Relaxed structures: P21/m V2O5(001) on Fd-3m C(110)

2 cells of V2O5(001) on 5 of C(110), with [010] along [001]; the film is strained by +0.7% and +0.3% in the plane and +0.3% along its normal. The learned potential PET-MAD placed the film on the substrate, for up to three pairs of terminations. DFT then relaxed up to 6 Å on each side of the interface, with the rest of the substrate held and the rest of the film rigid, and the same atoms of each slab alone.

The strained slab of P21/m V2O5(001) alone (60 O and 24 V atoms), relaxed in r2SCAN+rVV10:
84
Lattice="0 3.5588 0 -12.5823 0 0 0 0 34.56" pbc="T T F"
O -7.536 0.435 6.794
O -1.245 0.434 6.794
O -11.568 0.443 8.158
O -5.277 0.444 8.158
V -7.129 0.437 8.296
V -0.837 0.436 8.296
O -7.156 2.219 8.898
O -0.865 2.218 8.898
O -9.049 0.443 9.024
O -2.758 0.442 9.024
V -10.581 0.445 9.575
V -4.29 0.445 9.575
O -10.889 2.224 10.037
O -4.598 2.225 10.037
O -6.459 0.438 10.504
O -0.168 0.438 10.504
V -6.776 2.216 10.966
V -0.485 2.215 10.966
O -8.309 2.216 11.511
O -2.017 2.215 11.511
O -10.195 0.453 11.646
O -3.904 0.453 11.646
V -10.224 2.254 12.245
V -3.933 2.254 12.245
O -12.069 2.215 12.377
O -5.778 2.216 12.377
O -7.528 0.35 13.771
O -1.237 0.35 13.771
O -9.857 2.295 13.763
O -3.566 2.295 13.763
O -11.625 0.444 15.172
O -5.334 0.444 15.172
V -7.171 0.408 15.305
V -0.88 0.408 15.305
O -7.203 2.223 15.915
O -0.912 2.223 15.915
O -9.099 0.518 15.997
O -2.808 0.518 15.997
V -10.612 0.415 16.585
V -4.321 0.415 16.585
O -10.912 2.206 17.047
O -4.62 2.206 17.047
O -6.501 0.441 17.501
O -0.21 0.441 17.501
V -6.805 2.233 17.963
V -0.514 2.233 17.963
O -10.212 0.423 18.636
O -3.921 0.423 18.636
O -8.314 2.126 18.554
O -2.023 2.126 18.554
V -10.25 2.237 19.247
V -3.959 2.237 19.247
O -12.086 2.204 19.38
O -5.795 2.204 19.38
O -7.565 0.35 20.789
O -1.274 0.35 20.789
O -9.894 2.295 20.781
O -3.603 2.295 20.781
O -11.662 0.444 22.191
O -5.371 0.444 22.191
V -7.199 0.392 22.309
V -0.908 0.392 22.309
O -7.242 2.204 22.915
O -0.951 2.204 22.915
O -9.125 0.446 23.05
O -2.833 0.446 23.05
V -10.649 0.445 23.6
V -4.358 0.445 23.6
O -10.963 2.218 24.039
O -4.672 2.218 24.039
O -6.561 0.433 24.536
O -0.27 0.433 24.536
V -6.867 2.208 24.987
V -0.576 2.208 24.987
O -8.388 2.214 25.55
O -2.097 2.214 25.55
O -10.279 0.436 25.657
O -3.987 0.436 25.657
V -10.319 2.214 26.27
V -4.028 2.214 26.27
O -12.159 2.216 26.401
O -5.868 2.216 26.401
O -9.927 2.216 27.775
O -3.635 2.216 27.775
